Relaxed structures from a DFT study of interstitial O in a stack of monoclinic HfO2(001) between TiN(111) electrodes

They can include metastable forms and reference structures, such as a clean host or a free molecule. Learned potentials proposed many of the starting structures, and made any amorphous part.

A periodic cell (Hf72N60O145Ti80, net moment 0.4 μB), relaxed in r2SCAN:
357
Lattice="15.3412 0 0 0 10.3626 0 -0.6477 1.15 25.4566" pbc="T T T"
Ti 4.872 7.966 0.01
Ti 9.424 0.085 0.129
Ti 0.299 0.221 0.07
Ti 6.459 0.177 0.069
Ti 1.756 2.723 0.107
Ti 4.891 2.705 0.052
Ti 7.972 2.79 0.084
Ti 9.432 5.334 0.106
Ti 0.257 5.406 0.092
Ti 1.755 7.941 0.113
Ti 7.919 7.956 0.059
N 1.867 1.002 1.132
N 4.867 1.008 1.143
N 11.049 1.02 1.124
N 14.094 1.054 1.127
N 3.356 3.599 1.127
N 6.415 3.634 1.126
N 12.568 3.651 1.115
N 1.848 6.185 1.107
N 4.865 6.197 1.114
N 11.043 6.202 1.096
N 14.054 6.241 1.129
N 0.245 8.81 1.139
N 12.547 8.828 1.096
N 7.951 1.037 1.215
N 0.274 3.621 1.151
N 9.512 3.599 1.161
N 7.947 6.211 1.164
N 9.495 8.749 1.175
N 3.34 8.776 1.152
N 6.424 8.779 1.162
Ti 3.353 1.845 2.328
Ti 12.577 1.882 2.28
Ti 1.839 4.489 2.326
Ti 4.879 4.468 2.286
Ti 11.051 4.483 2.307
Ti 14.072 4.481 2.306
Ti 3.345 7.032 2.301
Ti 6.428 7.043 2.347
Ti 9.491 7.087 2.338
Ti 12.556 7.056 2.264
Ti 1.828 9.659 2.331
Ti 4.882 9.652 2.325
Ti 11.041 9.664 2.331
Ti 14.07 9.663 2.296
Ti 0.29 1.883 2.377
Ti 6.431 1.897 2.366
Ti 9.476 1.913 2.365
Ti 7.938 4.482 2.352
Ti 0.268 7.08 2.358
Ti 7.959 9.641 2.38
N 6.417 0.161 3.576
N 12.555 0.175 3.556
N 1.815 2.729 3.589
N 4.876 2.746 3.568
N 7.968 2.758 3.596
N 11.042 2.76 3.569
N 14.08 2.756 3.56
N 0.277 5.331 3.571
N 3.343 5.331 3.565
N 6.415 5.335 3.565
N 9.507 5.338 3.586
N 12.556 5.358 3.552
N 1.815 7.912 3.586
N 4.882 7.922 3.565
N 7.964 7.922 3.594
N 11.034 7.937 3.572
N 14.072 7.943 3.554
N 0.278 10.509 3.578
N 3.34 10.51 3.578
N 9.509 10.522 3.595
Ti 1.803 0.994 4.847
Ti 4.877 0.994 4.826
Ti 7.952 1.035 4.81
Ti 14.094 1.033 4.804
Ti 11.034 1.05 4.839
Ti 0.29 3.626 4.807
Ti 3.333 3.587 4.793
Ti 6.44 3.6 4.79
Ti 12.554 3.608 4.818
Ti 1.787 6.171 4.825
Ti 4.862 6.184 4.782
Ti 7.971 6.215 4.801
Ti 11.029 6.229 4.835
Ti 14.096 6.219 4.795
Ti 0.285 8.803 4.798
Ti 3.335 8.775 4.807
Ti 6.427 8.805 4.808
Ti 12.556 8.79 4.814
Ti 9.491 3.616 4.858
Ti 9.494 8.797 4.855
N 0.28 1.845 6.025
N 3.345 1.852 6.019
N 6.42 1.876 5.992
N 9.513 1.889 6.009
N 12.522 1.93 6.035
N 1.82 4.424 6.013
N 4.871 4.481 5.952
N 7.966 4.46 6.022
N 11.034 4.49 6.025
N 14.097 4.472 5.995
N 0.283 7.027 6.017
N 3.354 7.037 6.006
N 6.429 7.053 5.968
N 9.516 7.07 6.005
N 12.524 7.111 6.03
N 1.825 9.613 6.02
N 4.867 9.68 5.976
N 7.951 9.655 6.029
N 11.033 9.671 6.023
N 14.099 9.651 5.996
Ti 1.803 2.699 7.144
Ti 14.102 2.71 7.093
Ti 4.913 2.775 7.05
Ti 0.275 5.243 7.14
Ti 6.419 5.292 7.064
Ti 9.486 5.38 7.116
Ti 12.633 5.366 7.068
Ti 1.811 7.883 7.126
Ti 14.104 7.891 7.088
Ti 4.959 7.992 7.053
Ti 6.434 10.494 7.097
Ti 12.632 10.545 7.07
Ti 9.483 10.563 7.117
Ti 7.949 2.695 7.163
Ti 3.356 5.275 7.164
Ti 7.96 7.882 7.158
Ti 0.276 10.419 7.159
Ti 3.357 10.477 7.182
Ti 11.025 2.836 7.266
Ti 11.021 8.015 7.265
O 4.968 6.24 8.082
O 13.968 1.057 8.428
O 3.401 3.46 8.398
O 6.305 3.573 8.426
O 13.976 6.249 8.422
O 3.365 8.536 8.413
O 6.367 8.781 8.385
O 7.937 0.887 8.539
O 0.415 3.536 8.544
O 7.927 6.06 8.545
O 0.428 8.695 8.55
O 11.203 2.873 9.292
O 11.201 8.051 9.291
Hf 4.196 1.757 9.64
Hf 9.51 1.892 9.682
Hf 4.044 6.86 9.712
Hf 9.507 7.063 9.678
Hf 2.104 4.442 9.82
Hf 2.148 9.707 9.797
Hf 15.001 2.063 9.872
Hf 12.224 4.479 9.878
Hf 15.001 7.253 9.881
Hf 12.221 9.658 9.876
Hf 7.202 4.56 9.973
Hf 7.26 9.72 9.957
O 5.575 0.49 10.332
O 10.614 5.551 10.407
O 10.616 10.734 10.405
O 0.538 5.562 10.462
O 5.514 5.648 10.462
O 0.545 10.74 10.462
O 13.756 3.398 10.833
O 13.754 8.579 10.836
O 8.69 3.359 10.916
O 8.718 8.527 10.933
O 3.504 3.283 10.996
O 3.504 8.479 11.013
O 3.134 0.694 11.193
O 8.271 0.78 11.235
O 13.476 0.829 11.197
O 8.256 5.964 11.241
O 13.469 6.011 11.2
O 3.082 5.844 11.294
O 0.952 3.195 11.422
O 0.955 8.365 11.41
O 6.27 3.522 11.611
O 6.29 8.73 11.604
O 11.448 3.65 11.853
O 11.457 8.835 11.858
Hf 14.889 4.772 12.142
Hf 4.696 9.945 12.149
Hf 14.891 9.948 12.138
Hf 4.696 4.77 12.194
Hf 9.81 4.806 12.213
Hf 9.817 9.987 12.217
Hf 2.409 2.189 12.563
Hf 7.534 2.227 12.575
Hf 12.656 2.22 12.56
Hf 2.392 7.384 12.587
Hf 7.533 7.412 12.589
Hf 12.652 7.399 12.567
O 0.856 0.881 13.006
O 5.933 0.989 12.96
O 11.013 1.077 12.952
O 0.842 6.072 13.023
O 5.946 6.169 13.003
O 11.01 6.255 12.956
O 14.238 3.271 13.501
O 14.239 8.451 13.508
O 3.989 3.29 13.557
O 9.11 3.302 13.56
O 4 8.489 13.552
O 9.114 8.484 13.573
O 3.555 0.665 13.79
O 8.664 0.664 13.825
O 8.666 5.847 13.833
O 13.78 5.803 13.819
O 3.565 5.853 13.837
O 13.788 10.984 13.812
O 1.581 3.023 14.291
O 1.579 8.204 14.312
O 6.72 3.004 14.356
O 6.724 8.189 14.366
O 11.935 2.874 14.491
O 11.936 8.053 14.496
Hf -0.018 1.742 14.768
Hf 5.104 1.766 14.777
Hf 10.229 1.765 14.802
Hf -0.028 6.924 14.781
Hf 10.229 6.945 14.811
Hf 5.11 6.951 14.801
Hf 13.113 4.348 15.22
Hf 2.867 4.364 15.198
Hf 7.994 4.368 15.212
Hf 13.116 9.532 15.221
Hf 2.873 9.552 15.196
Hf 7.999 9.551 15.216
O 11.415 5.457 15.531
O 11.415 10.636 15.521
O 1.249 5.577 15.596
O 6.36 5.566 15.601
O 1.248 10.75 15.587
O 6.356 10.741 15.582
O 14.686 3.245 16.152
O 4.438 3.255 16.157
O 9.565 3.26 16.176
O 4.437 8.439 16.164
O 9.57 8.437 16.191
O 14.687 8.428 16.17
O 3.992 5.897 16.449
O 9.095 5.909 16.44
O 14.213 5.911 16.44
O 3.985 11.08 16.413
O 9.096 11.089 16.419
O 14.218 11.087 16.431
O 2.083 3.618 17.006
O 7.185 3.594 17.006
O 2.09 8.8 17.019
O 7.197 8.78 17.025
O 12.388 3.71 17.133
O 12.387 8.891 17.133
Hf 0.443 4.815 17.414
Hf 5.553 4.794 17.416
Hf 10.669 4.803 17.415
Hf 0.441 9.987 17.416
Hf 5.547 9.97 17.402
Hf 10.661 9.972 17.405
Hf 3.315 2.206 17.817
Hf 8.439 2.207 17.821
Hf 13.578 2.208 17.836
Hf 3.314 7.384 17.837
Hf 8.447 7.389 17.847
Hf 13.569 7.396 17.859
O 11.848 1.121 18.098
O 11.841 6.322 18.116
O 1.66 1.048 18.175
O 6.811 0.982 18.228
O 1.669 6.216 18.204
O 6.812 6.172 18.242
O -0.208 3.332 18.779
O 4.88 3.315 18.776
O 9.998 3.306 18.779
O -0.206 8.512 18.813
O 4.883 8.496 18.781
O 10.002 8.501 18.811
O 9.539 5.841 19.043
O 4.432 11.039 19.026
O 9.518 11.009 19.008
O 4.441 5.861 19.075
O 14.664 5.857 19.06
O 14.66 11.025 19.058
O 2.533 2.944 19.646
O 7.617 2.978 19.61
O 2.53 8.113 19.672
O 7.632 8.146 19.661
O 12.866 2.813 19.761
O 12.846 8.02 19.79
Hf 11.139 1.719 19.99
Hf 6.004 1.761 20.021
Hf 11.123 6.927 20.032
Hf 0.875 1.78 20.054
Hf 6.022 6.932 20.052
Hf 0.866 6.963 20.078
Hf 3.719 4.38 20.436
Hf 8.897 4.351 20.439
Hf 14.011 4.373 20.446
Hf 3.725 9.566 20.417
Hf 8.866 9.586 20.451
Hf 14.018 9.558 20.484
O 12.301 5.45 20.668
O 12.302 10.6 20.697
O 2.093 5.557 20.82
O 2.098 10.729 20.78
O 7.286 5.587 20.955
O 7.24 10.769 20.971
O 10.546 3.293 21.317
O 0.202 3.229 21.418
O 5.292 3.234 21.379
O 5.313 8.426 21.379
O 10.446 8.459 21.41
O 0.19 8.399 21.486
O 4.862 11.064 21.628
O 9.943 11.068 21.551
O 4.911 5.84 21.715
O -0.275 5.86 21.708
O 9.945 5.881 21.659
O -0.271 11.046 21.689
O 8.099 3.465 22.17
O 2.928 3.663 22.243
O 7.987 8.716 22.299
O 2.988 8.882 22.271
O 13.268 3.847 22.376
O 13.277 9.072 22.506
Hf 6.434 4.6 22.622
Hf 1.265 4.754 22.722
Hf 11.524 4.783 22.677
Hf 6.307 9.87 22.662
Hf 11.451 9.932 22.693
Hf 1.315 9.952 22.74
Hf 14.052 2.048 22.858
Hf 4.037 2.152 22.942
Hf 9.681 2.303 22.938
Hf 4.103 7.327 22.93
Hf 14.088 7.265 22.913
Hf 9.385 7.454 22.938
O 12.121 1.473 23.094
O 12.184 6.619 23.165
O 2.271 1.258 23.329
O 2.476 6.277 23.319
O 5.681 3.122 24.067
O 7.374 5.639 24.144
O 5.727 8.307 24.089
O -0.099 3.08 24.182
O 4.551 10.799 24.219
O 7.269 10.794 24.231
O 10.136 10.937 24.231
O 8.734 2.965 24.542
Ti 11.946 1.311 25.242
Ti 2.663 6.419 25.33
Ti 11.939 6.502 25.264
Ti 2.694 1.201 25.351
Ti 10.401 3.901 25.415
Ti 13.476 3.927 25.445
Ti 5.793 6.526 25.444
Ti 10.357 9.11 25.406
Ti 13.449 9.136 25.397

A periodic cell (Hf72N60O145Ti80, net moment 0.4 μB), relaxed in r2SCAN:
357
Lattice="15.3412 0 0 0 10.3626 0 -0.6477 1.15 25.4566" pbc="T T T"
Ti 4.878 7.974 0.008
Ti 9.435 0.094 0.129
Ti 0.312 0.228 0.072
Ti 6.471 0.18 0.071
Ti 1.768 2.731 0.111
Ti 4.9 2.714 0.056
Ti 7.985 2.8 0.085
Ti 9.445 5.34 0.105
Ti 0.268 5.413 0.093
Ti 1.766 7.948 0.116
Ti 7.929 7.962 0.056
N 1.881 1.01 1.137
N 4.878 1.017 1.145
N 11.061 1.026 1.123
N 14.108 1.061 1.129
N 3.368 3.606 1.132
N 6.424 3.643 1.125
N 12.581 3.656 1.114
N 1.86 6.192 1.112
N 4.877 6.204 1.116
N 11.056 6.209 1.093
N 14.067 6.249 1.13
N 0.258 8.818 1.14
N 12.561 8.835 1.095
N 7.961 1.047 1.213
N 0.288 3.629 1.154
N 9.523 3.604 1.162
N 7.959 6.218 1.161
N 3.351 8.784 1.156
N 6.434 8.788 1.161
N 9.506 8.757 1.173
Ti 3.365 1.853 2.339
Ti 12.587 1.888 2.28
Ti 1.854 4.497 2.333
Ti 4.894 4.475 2.292
Ti 7.944 4.489 2.347
Ti 11.065 4.491 2.301
Ti 14.085 4.489 2.306
Ti 3.36 7.043 2.309
Ti 6.439 7.055 2.336
Ti 9.505 7.094 2.335
Ti 12.57 7.062 2.263
Ti 1.841 9.668 2.333
Ti 4.895 9.662 2.326
Ti 11.056 9.671 2.325
Ti 14.082 9.67 2.296
Ti 0.303 1.892 2.379
Ti 6.441 1.91 2.362
Ti 9.486 1.916 2.369
Ti 0.284 7.088 2.36
Ti 7.971 9.651 2.378
N 6.43 0.173 3.578
N 9.525 0.167 3.592
N 12.568 0.18 3.555
N 1.831 2.738 3.596
N 4.891 2.76 3.58
N 7.974 2.768 3.594
N 11.056 2.766 3.567
N 14.093 2.763 3.559
N 0.292 5.34 3.574
N 3.354 5.338 3.57
N 6.425 5.343 3.563
N 9.524 5.344 3.579
N 12.569 5.364 3.551
N 1.829 7.922 3.59
N 4.892 7.933 3.562
N 7.978 7.932 3.584
N 11.048 7.942 3.57
N 14.087 7.95 3.555
N 0.295 10.517 3.581
N 3.357 10.523 3.585
Ti 1.82 1.004 4.849
Ti 4.905 1.022 4.836
Ti 7.959 1.046 4.806
Ti 14.111 1.039 4.802
Ti 11.046 1.053 4.841
Ti 0.302 3.635 4.808
Ti 3.35 3.607 4.807
Ti 6.452 3.597 4.814
Ti 9.517 3.632 4.843
Ti 12.567 3.615 4.815
Ti 1.803 6.183 4.832
Ti 4.867 6.191 4.773
Ti 7.993 6.221 4.776
Ti 11.047 6.234 4.84
Ti 14.108 6.223 4.794
Ti 0.301 8.81 4.803
Ti 3.343 8.798 4.809
Ti 6.438 8.803 4.798
Ti 9.51 8.814 4.846
Ti 12.566 8.796 4.813
N 6.452 7.074 5.943
N 0.288 1.852 6.017
N 3.382 1.879 6.04
N 6.436 1.891 6.024
N 9.52 1.897 6.002
N 12.537 1.932 6.033
N 1.832 4.439 6.021
N 4.91 4.494 5.995
N 7.986 4.473 5.99
N 11.048 4.492 6.025
N 14.107 4.479 5.994
N 0.3 7.038 6.023
N 3.368 7.052 6.008
N 9.53 7.071 6
N 12.535 7.116 6.032
N 1.84 9.629 6.024
N 4.888 9.697 5.982
N 7.968 9.661 6.017
N 11.05 9.666 6.018
N 14.112 9.658 5.998
Ti 6.486 5.409 7.03
Ti 4.974 7.993 7.046
Ti 1.803 2.712 7.142
Ti 7.992 2.703 7.139
Ti 14.113 2.719 7.09
Ti 4.927 2.796 7.12
Ti 0.28 5.258 7.137
Ti 9.475 5.364 7.116
Ti 12.64 5.367 7.068
Ti 1.831 7.91 7.134
Ti 14.111 7.895 7.084
Ti 6.472 10.5 7.086
Ti 9.508 10.544 7.114
Ti 12.641 10.543 7.071
Ti 3.372 5.293 7.185
Ti 7.968 7.879 7.157
Ti 0.29 10.433 7.156
Ti 3.378 10.496 7.181
Ti 11.032 2.833 7.264
Ti 11.02 8.013 7.271
O 4.996 6.253 8.091
O 13.995 1.074 8.41
O 3.311 3.485 8.387
O 13.996 6.261 8.411
O 3.39 8.576 8.427
O 6.392 8.782 8.363
O 7.952 0.846 8.528
O 7.891 6.085 8.522
O 0.425 3.52 8.552
O 0.445 8.696 8.561
O 5.88 3.007 9.05
O 11.188 2.862 9.281
O 11.169 8.027 9.294
Hf 4.324 1.836 9.683
Hf 9.483 1.891 9.672
Hf 4.063 6.865 9.722
Hf 9.461 7.025 9.68
Hf 2.104 4.456 9.838
Hf 2.15 9.704 9.825
Hf 14.983 2.065 9.887
Hf 7.118 4.443 9.896
Hf 12.202 4.466 9.885
Hf 14.992 7.259 9.886
Hf 12.184 9.628 9.881
Hf 7.252 9.695 9.971
O 5.543 10.746 10.34
O 10.593 5.533 10.401
O 10.589 10.723 10.401
O 0.519 5.563 10.462
O 5.49 5.617 10.457
O 0.548 10.751 10.464
O 13.739 3.394 10.841
O 13.74 8.575 10.839
O 8.655 3.34 10.901
O 8.713 8.503 10.935
O 3.494 3.298 11.012
O 3.489 8.472 11.027
O 3.144 0.691 11.203
O 8.246 0.763 11.236
O 13.469 0.829 11.189
O 8.217 5.928 11.223
O 13.451 6.004 11.197
O 3.065 5.855 11.286
O 0.947 3.191 11.415
O 0.949 8.371 11.405
O 6.285 8.694 11.615
O 6.275 3.549 11.722
O 11.418 3.631 11.842
O 11.444 8.828 11.861
Hf 14.874 4.77 12.143
Hf 14.874 9.945 12.139
Hf 4.692 4.768 12.207
Hf 9.767 4.793 12.197
Hf 4.691 9.928 12.157
Hf 9.798 9.976 12.219
Hf 2.406 2.173 12.564
Hf 7.523 2.216 12.587
Hf 12.635 2.215 12.559
Hf 2.383 7.377 12.595
Hf 7.528 7.377 12.583
Hf 12.632 7.385 12.57
O 10.986 6.24 12.947
O 0.843 0.876 13.004
O 5.917 0.981 12.962
O 11.002 1.062 12.952
O 0.826 6.071 13.02
O 5.92 6.177 13.008
O 14.224 3.265 13.499
O 14.225 8.444 13.506
O 3.98 3.278 13.57
O 9.102 3.29 13.56
O 3.987 8.475 13.565
O 9.105 8.467 13.572
O 8.658 0.645 13.829
O 3.54 0.654 13.799
O 3.545 5.845 13.84
O 8.648 5.83 13.83
O 13.766 5.795 13.817
O 13.777 10.975 13.809
O 1.569 3.015 14.29
O 1.563 8.201 14.315
O 6.732 2.957 14.402
O 6.722 8.168 14.378
O 11.923 2.866 14.49
O 11.924 8.04 14.497
Hf -0.028 1.736 14.765
Hf 5.093 1.753 14.785
Hf 10.216 1.755 14.802
Hf -0.04 6.918 14.781
Hf 5.1 6.945 14.806
Hf 10.215 6.933 14.805
Hf 13.102 4.34 15.219
Hf 2.858 4.353 15.2
Hf 7.985 4.354 15.218
Hf 2.863 9.544 15.201
Hf 7.988 9.535 15.216
Hf 13.105 9.523 15.219
O 11.406 5.449 15.53
O 11.407 10.627 15.521
O 6.345 5.546 15.597
O 1.238 5.57 15.593
O 1.238 10.745 15.588
O 6.34 10.716 15.581
O 4.431 3.247 16.166
O 14.677 3.239 16.151
O 9.56 3.251 16.179
O 4.428 8.433 16.173
O 9.564 8.428 16.192
O 14.678 8.423 16.17
O 9.087 5.902 16.439
O 14.203 5.906 16.439
O 3.977 11.074 16.419
O 9.088 11.083 16.421
O 14.208 11.081 16.429
O 3.983 5.891 16.453
O 2.074 3.611 17.008
O 7.188 3.601 17.026
O 2.08 8.794 17.024
O 7.195 8.777 17.035
O 12.381 3.705 17.134
O 12.38 8.886 17.133
Hf 0.437 4.811 17.413
Hf 5.547 4.789 17.419
Hf 10.663 4.799 17.414
Hf 0.433 9.984 17.416
Hf 5.542 9.964 17.405
Hf 10.653 9.966 17.404
Hf 3.311 2.202 17.82
Hf 8.436 2.202 17.823
Hf 13.573 2.203 17.835
Hf 3.309 7.38 17.839
Hf 8.444 7.384 17.848
Hf 13.563 7.391 17.858
O 11.842 1.117 18.098
O 11.835 6.318 18.116
O 1.655 1.044 18.177
O 6.803 0.982 18.227
O 1.663 6.211 18.204
O 6.803 6.175 18.241
O -0.213 3.328 18.779
O 4.876 3.312 18.782
O 9.996 3.302 18.781
O -0.212 8.509 18.814
O 4.879 8.491 18.787
O 9.999 8.497 18.813
O 9.534 5.837 19.044
O 4.427 11.035 19.029
O 9.513 11.005 19.01
O 4.436 5.857 19.078
O 14.658 5.854 19.059
O 14.654 11.021 19.058
O 2.529 2.942 19.65
O 7.617 2.97 19.619
O 2.526 8.111 19.674
O 7.632 8.142 19.666
O 12.863 2.809 19.763
O 12.844 8.015 19.793
Hf 11.136 1.716 19.989
Hf 6 1.76 20.021
Hf 11.119 6.925 20.031
Hf 0.871 1.778 20.053
Hf 6.018 6.932 20.051
Hf 0.863 6.961 20.077
Hf 8.895 4.347 20.439
Hf 3.716 4.379 20.438
Hf 14.008 4.37 20.444
Hf 3.723 9.564 20.418
Hf 8.863 9.583 20.453
Hf 14.016 9.555 20.483
O 12.297 5.445 20.666
O 12.297 10.593 20.696
O 2.092 5.557 20.822
O 2.096 10.728 20.783
O 7.284 5.584 20.953
O 7.237 10.767 20.971
O 10.546 3.292 21.319
O 0.201 3.229 21.418
O 5.292 3.236 21.383
O 5.313 8.428 21.382
O 10.445 8.458 21.413
O 0.191 8.399 21.487
O 4.859 11.066 21.63
O 9.941 11.069 21.553
O 4.91 5.842 21.717
O -0.276 5.859 21.707
O 9.944 5.881 21.661
O -0.272 11.047 21.688
O 8.1 3.467 22.174
O 2.928 3.666 22.247
O 7.986 8.718 22.303
O 2.988 8.883 22.275
O 13.271 3.849 22.378
O 13.28 9.073 22.509
Hf 6.434 4.604 22.622
Hf 1.265 4.757 22.724
Hf 11.527 4.784 22.675
Hf 6.306 9.875 22.663
Hf 11.455 9.933 22.691
Hf 1.317 9.956 22.74
Hf 14.061 2.053 22.86
Hf 4.04 2.156 22.943
Hf 9.679 2.304 22.935
Hf 4.105 7.33 22.932
Hf 14.095 7.268 22.913
Hf 9.38 7.454 22.936
O 12.134 1.47 23.093
O 12.195 6.616 23.165
O 2.275 1.26 23.331
O 2.478 6.281 23.323
O 5.684 3.129 24.07
O 7.384 5.646 24.141
O 5.732 8.312 24.09
O -0.085 3.086 24.183
O 4.558 10.806 24.221
O 7.277 10.801 24.228
O 10.145 10.944 24.231
O 8.743 2.972 24.543
Ti 11.958 1.318 25.24
Ti 2.671 6.427 25.334
Ti 11.95 6.507 25.263
Ti 2.702 1.208 25.353
Ti 10.412 3.906 25.414
Ti 13.488 3.934 25.444
Ti 5.804 6.531 25.443
Ti 10.367 9.116 25.405
Ti 13.462 9.143 25.396
